Relaxed structures from a DFT study of these cases:
- Zn in place of one Ni atom 0.3 Å below the Ni/Si-terminated NiSi(111) surface; axes b < a < c
- Zn in place of one Ni atom 0.5 Å below the Ni/Si-terminated NiSi(111) surface; axes b < a < c
- Zn in place of one Ni atom 1.7 Å below the Ni/Si-terminated NiSi(111) surface; axes b < a < c
- Zn in place of one Ni atom 4.0 Å below the Ni/Si-terminated NiSi(111) surface; axes b < a < c

They can include metastable forms, forms that only their symmetry keeps from distorting, and reference structures, such as a clean host or a free molecule. Many lattices were held, and may come from another functional. Learned potentials proposed many of the starting structures, and made any amorphous part.

A slab (35 Ni, 40 Si and 1 Zn atoms), relaxed in rev-vdW-DF2 with the first 26 atoms held:
76
Lattice="10.154 0 0 -0.47 7.5943 0 0 0 24.3" pbc="T T F"
Si 8.977 0.833 5.5
Si 3.665 4.63 5.5
Ni 1.128 0.699 5.714
Ni 5.97 4.496 5.714
Si 5.958 2.223 5.849
Si 0.646 6.02 5.849
Si 3.379 1.497 5.925
Si 8.221 5.294 5.925
Ni 8.209 3.022 6.06
Ni 2.897 6.819 6.06
Si 0.36 2.887 6.274
Si 5.202 6.684 6.274
Ni 7.278 0.711 7.01
Ni 1.966 4.508 7.01
Ni 4.285 3.147 7.279
Ni 9.127 6.944 7.279
Si 1.049 0.97 8.015
Si 5.891 4.768 8.015
Ni 3.354 0.836 8.229
Ni 8.196 4.633 8.229
Si 5.605 1.635 8.44
Si 8.184 2.361 8.365
Si 0.293 5.432 8.44
Si 2.872 6.158 8.365
Ni 0.281 3.159 8.575
Ni 5.123 6.956 8.575
Si 2.586 3.021 8.77
Si 7.425 6.812 8.77
Ni 9.499 0.853 9.539
Ni 4.192 4.649 9.556
Ni 6.482 3.291 9.819
Ni 1.185 7.095 9.798
Si 3.249 1.141 10.521
Si 8.069 4.933 10.526
Ni 0.243 4.798 10.73
Ni 5.565 1.005 10.778
Si 7.811 1.778 10.94
Si 0.213 2.527 10.875
Si 2.501 5.576 10.939
Si 5.073 6.312 10.901
Ni 2.463 3.303 11.083
Ni 7.306 7.096 11.082
Si 9.623 6.974 11.295
Si 4.781 3.182 11.358
Ni 1.531 1.006 12.021
Ni 6.383 4.797 12.082
Ni 8.676 3.452 12.264
Ni 3.386 7.256 12.275
Si 0.137 5.086 13.027
Si 5.417 1.295 13.112
Ni 7.724 1.144 13.21
Ni 2.434 4.932 13.218
Si 9.979 1.931 13.427
Si 2.385 2.673 13.402
Si 7.215 6.495 13.413
Si 4.67 5.724 13.486
Ni 9.507 7.262 13.583
Ni 4.673 3.452 13.685
Si 1.677 7.108 13.759
Si 7.017 3.315 13.916
Ni 8.553 4.99 14.455
Ni 3.68 1.17 14.562
Ni 0.648 3.606 14.806
Ni 5.509 7.392 14.872
Si 7.556 1.259 15.629
Si 2.158 5.184 15.606
Ni 9.856 1.371 15.682
Ni 4.536 5.177 15.724
Si 9.27 6.706 15.922
Ni 1.307 7.392 15.939
Si 1.899 2.077 16.013
Si 4.097 2.994 16.043
Si 6.907 5.865 15.982
Si 8.78 3.39 16.125
Si 3.587 7.189 16.261
Zn 6.372 3.5 16.704

A slab (35 Ni, 40 Si and 1 Zn atoms), relaxed in rev-vdW-DF2 with the first 26 atoms held:
76
Lattice="10.154 0 0 -0.47 7.5943 0 0 0 24.3" pbc="T T F"
Si 8.977 0.833 5.5
Si 3.665 4.63 5.5
Ni 1.128 0.699 5.714
Ni 5.97 4.496 5.714
Si 5.958 2.223 5.849
Si 0.646 6.02 5.849
Si 3.379 1.497 5.925
Si 8.221 5.294 5.925
Ni 8.209 3.022 6.06
Ni 2.897 6.819 6.06
Si 0.36 2.887 6.274
Si 5.202 6.684 6.274
Ni 7.278 0.711 7.01
Ni 1.966 4.508 7.01
Ni 4.285 3.147 7.279
Ni 9.127 6.944 7.279
Si 1.049 0.97 8.015
Si 5.891 4.768 8.015
Ni 3.354 0.836 8.229
Ni 8.196 4.633 8.229
Si 5.605 1.635 8.44
Si 8.184 2.361 8.365
Si 0.293 5.432 8.44
Si 2.872 6.158 8.365
Ni 0.281 3.159 8.575
Ni 5.123 6.956 8.575
Si 2.585 3.024 8.776
Si 7.428 6.817 8.774
Ni 4.196 4.646 9.548
Ni 9.501 0.849 9.552
Ni 6.501 3.291 9.811
Ni 1.169 7.091 9.814
Si 3.227 1.143 10.518
Si 8.089 4.941 10.517
Ni 5.549 1.001 10.73
Ni 0.251 4.802 10.752
Si 0.212 2.524 10.889
Si 2.509 5.573 10.922
Si 5.07 6.321 10.875
Si 7.802 1.761 10.962
Ni 2.469 3.299 11.101
Ni 7.308 7.099 11.095
Si 4.79 3.172 11.315
Si 9.625 6.983 11.359
Ni 6.383 4.817 12.043
Ni 1.53 1.022 12.051
Ni 3.391 7.258 12.249
Ni 8.675 3.453 12.253
Si 5.456 1.276 13.061
Si 0.116 5.064 13.072
Ni 2.428 4.933 13.196
Ni 7.775 1.144 13.309
Si 4.67 5.731 13.445
Si 7.277 6.494 13.408
Si 9.989 1.96 13.469
Si 2.363 2.684 13.455
Ni 4.657 3.454 13.595
Ni 9.546 7.253 13.682
Si 6.979 3.286 13.785
Si 1.698 7.107 13.758
Ni 3.719 1.166 14.519
Ni 8.523 4.929 14.501
Ni 5.514 7.392 14.837
Ni 0.655 3.604 14.931
Si 2.25 5.178 15.551
Si 7.391 1.424 15.707
Ni 4.568 5.149 15.678
Si 6.83 5.867 15.909
Ni 1.381 7.421 15.942
Zn 9.851 1.114 15.975
Si 4.478 2.904 15.968
Ni 6.654 3.611 15.976
Si 2.13 2.114 16.053
Si -0.236 5.841 16.12
Si 3.648 7.185 16.247
Si 8.927 3.623 16.536

A slab (35 Ni, 40 Si and 1 Zn atoms), relaxed in rev-vdW-DF2 with the first 26 atoms held:
76
Lattice="10.154 0 0 -0.47 7.5943 0 0 0 24.3" pbc="T T F"
Si 8.977 0.833 5.5
Si 3.665 4.63 5.5
Ni 1.128 0.699 5.714
Ni 5.97 4.496 5.714
Si 5.958 2.223 5.849
Si 0.646 6.02 5.849
Si 3.379 1.497 5.925
Si 8.221 5.294 5.925
Ni 8.209 3.022 6.06
Ni 2.897 6.819 6.06
Si 0.36 2.887 6.274
Si 5.202 6.684 6.274
Ni 7.278 0.711 7.01
Ni 1.966 4.508 7.01
Ni 4.285 3.147 7.279
Ni 9.127 6.944 7.279
Si 1.049 0.97 8.015
Si 5.891 4.768 8.015
Ni 3.354 0.836 8.229
Ni 8.196 4.633 8.229
Si 5.605 1.635 8.44
Si 8.184 2.361 8.365
Si 0.293 5.432 8.44
Si 2.872 6.158 8.365
Ni 0.281 3.159 8.575
Ni 5.123 6.956 8.575
Si 2.585 3.023 8.773
Si 7.427 6.82 8.774
Ni 9.504 0.85 9.548
Ni 4.197 4.642 9.554
Ni 6.492 3.29 9.819
Ni 1.182 7.095 9.805
Si 3.239 1.142 10.524
Si 8.083 4.935 10.521
Ni 5.554 0.996 10.728
Ni 0.251 4.799 10.751
Si 7.816 1.768 10.948
Si 0.224 2.521 10.887
Si 2.51 5.576 10.926
Si 5.067 6.317 10.89
Ni 2.471 3.305 11.092
Ni 7.319 7.095 11.097
Si 9.638 6.979 11.318
Si 4.787 3.176 11.353
Ni 6.376 4.815 12.048
Ni 1.552 1.031 12.059
Ni 8.685 3.458 12.264
Ni 3.386 7.253 12.274
Si 5.533 1.268 13.017
Si 0.114 5.051 13.076
Ni 2.441 4.947 13.209
Ni 7.796 1.138 13.258
Si 2.381 2.715 13.43
Si 7.248 6.466 13.422
Si 10.005 1.975 13.496
Si 4.673 5.731 13.505
Ni 9.499 7.272 13.601
Ni 4.669 3.43 13.668
Si 1.616 7.054 13.732
Si 6.997 3.314 13.796
Ni 8.575 4.971 14.573
Zn 3.837 1.079 14.676
Ni 0.745 3.636 14.904
Ni 5.574 7.407 14.873
Si 2.281 5.239 15.608
Si 7.55 1.385 15.658
Ni 9.928 1.371 15.718
Ni 4.646 5.231 15.762
Ni 1.427 7.437 15.943
Ni 6.672 3.615 15.982
Si 6.921 5.912 16.011
Si 9.359 6.725 15.955
Si 2.022 2.145 16.102
Si 4.423 3.089 16.182
Si 8.955 3.368 16.274
Si 3.674 7.097 16.607

A slab (35 Ni, 40 Si and 1 Zn atoms), relaxed in rev-vdW-DF2 with the first 26 atoms held:
76
Lattice="10.154 0 0 -0.47 7.5943 0 0 0 24.3" pbc="T T F"
Si 8.977 0.833 5.5
Si 3.665 4.63 5.5
Ni 1.128 0.699 5.714
Ni 5.97 4.496 5.714
Si 5.958 2.223 5.849
Si 0.646 6.02 5.849
Si 3.379 1.497 5.925
Si 8.221 5.294 5.925
Ni 8.209 3.022 6.06
Ni 2.897 6.819 6.06
Si 0.36 2.887 6.274
Si 5.202 6.684 6.274
Ni 7.278 0.711 7.01
Ni 1.966 4.508 7.01
Ni 4.285 3.147 7.279
Ni 9.127 6.944 7.279
Si 1.049 0.97 8.015
Si 5.891 4.768 8.015
Ni 3.354 0.836 8.229
Ni 8.196 4.633 8.229
Si 5.605 1.635 8.44
Si 8.184 2.361 8.365
Si 0.293 5.432 8.44
Si 2.872 6.158 8.365
Ni 0.281 3.159 8.575
Ni 5.123 6.956 8.575
Si 2.583 3.02 8.774
Si 7.425 6.819 8.769
Ni 9.505 0.851 9.547
Ni 4.188 4.636 9.545
Ni 6.476 3.292 9.807
Ni 1.186 7.095 9.814
Si 3.249 1.155 10.516
Si 8.061 4.944 10.516
Ni 0.225 4.799 10.726
Ni 5.566 1.02 10.811
Si 7.811 1.777 10.912
Si 0.216 2.524 10.89
Si 2.483 5.545 10.935
Si 5.045 6.329 10.873
Ni 2.45 3.298 11.096
Ni 7.299 7.094 11.084
Si 9.629 6.979 11.322
Si 4.776 3.18 11.352
Ni 6.352 4.823 12.041
Ni 1.549 1.039 12.06
Ni 8.674 3.462 12.246
Ni 3.338 7.248 12.215
Ni 7.638 1.13 13.147
Si 0.137 5.074 13.051
Si 5.218 1.249 13.232
Ni 2.442 4.939 13.264
Si 2.515 2.64 13.448
Si 4.657 5.799 13.449
Si 7.237 6.48 13.406
Si 9.923 1.939 13.456
Ni 4.676 3.496 13.649
Ni 9.508 7.264 13.603
Si 6.971 3.293 13.752
Si 1.681 7.146 13.756
Ni 8.533 4.947 14.478
Ni 0.647 3.612 14.82
Ni 5.569 7.388 14.868
Si 7.64 1.372 15.49
Ni 9.893 1.388 15.716
Si 2.126 5.223 15.659
Ni 4.508 5.3 15.695
Si 2.018 2.004 15.808
Ni 6.539 3.569 15.929
Ni 1.257 7.369 15.919
Si 4.115 3.179 15.961
Si 6.879 5.811 15.997
Si 9.179 6.732 15.971
Si 8.897 3.42 16.242
Si 3.502 7.27 16.228
Zn 5.543 1.41 16.734

A slab (35 Ni, 40 Si and 1 Zn atoms), relaxed in rev-vdW-DF2 with the first 26 atoms held:
76
Lattice="10.154 0 0 -0.47 7.5943 0 0 0 24.3" pbc="T T F"
Si 8.977 0.833 5.5
Si 3.665 4.63 5.5
Ni 1.128 0.699 5.714
Ni 5.97 4.496 5.714
Si 5.958 2.223 5.849
Si 0.646 6.02 5.849
Si 3.379 1.497 5.925
Si 8.221 5.294 5.925
Ni 8.209 3.022 6.06
Ni 2.897 6.819 6.06
Si 0.36 2.887 6.274
Si 5.202 6.684 6.274
Ni 7.278 0.711 7.01
Ni 1.966 4.508 7.01
Ni 4.285 3.147 7.279
Ni 9.127 6.944 7.279
Si 1.049 0.97 8.015
Si 5.891 4.768 8.015
Ni 3.354 0.836 8.229
Ni 8.196 4.633 8.229
Si 5.605 1.635 8.44
Si 8.184 2.361 8.365
Si 0.293 5.432 8.44
Si 2.872 6.158 8.365
Ni 0.281 3.159 8.575
Ni 5.123 6.956 8.575
Si 2.591 3.026 8.786
Si 7.42 6.837 8.77
Ni 9.508 0.835 9.553
Ni 4.197 4.651 9.557
Ni 6.513 3.296 9.82
Ni 1.18 7.087 9.816
Si 3.25 1.135 10.525
Si 8.06 5.001 10.46
Ni 5.564 0.998 10.758
Si 0.322 2.482 10.827
Ni 0.236 4.781 10.8
Si 7.805 1.717 10.902
Si 5.072 6.314 10.903
Si 2.508 5.582 10.964
Ni 2.505 3.309 11.122
Ni 7.316 7.086 11.129
Si 4.818 3.184 11.327
Si 9.645 6.958 11.349
Ni 1.566 1.009 12.068
Ni 6.414 4.824 12.084
Zn 8.699 3.532 12.341
Ni 3.412 7.269 12.285
Si 5.479 1.289 13.093
Si 0.251 5.158 13.165
Ni 7.788 1.187 13.256
Ni 2.506 4.946 13.266
Si 2.438 2.675 13.447
Si 4.714 5.782 13.518
Si 7.279 6.498 13.461
Si -0.069 1.891 13.588
Ni 4.666 3.489 13.605
Ni 9.543 7.254 13.648
Si 1.744 7.145 13.826
Si 6.919 3.325 13.935
Ni 3.79 1.19 14.597
Ni 8.614 4.979 14.591
Ni 0.766 3.618 14.909
Ni 5.628 7.424 14.913
Si 7.62 1.406 15.678
Si 2.293 5.187 15.675
Ni 4.666 5.18 15.748
Ni 9.99 1.382 15.815
Si 4.537 2.947 15.994
Si 9.367 6.739 16.021
Ni 1.43 7.412 16.017
Si 2.119 2.11 16.062
Ni 6.753 3.629 16.107
Si 6.954 5.915 16.072
Si 9.029 3.402 16.329
Si 3.704 7.183 16.29
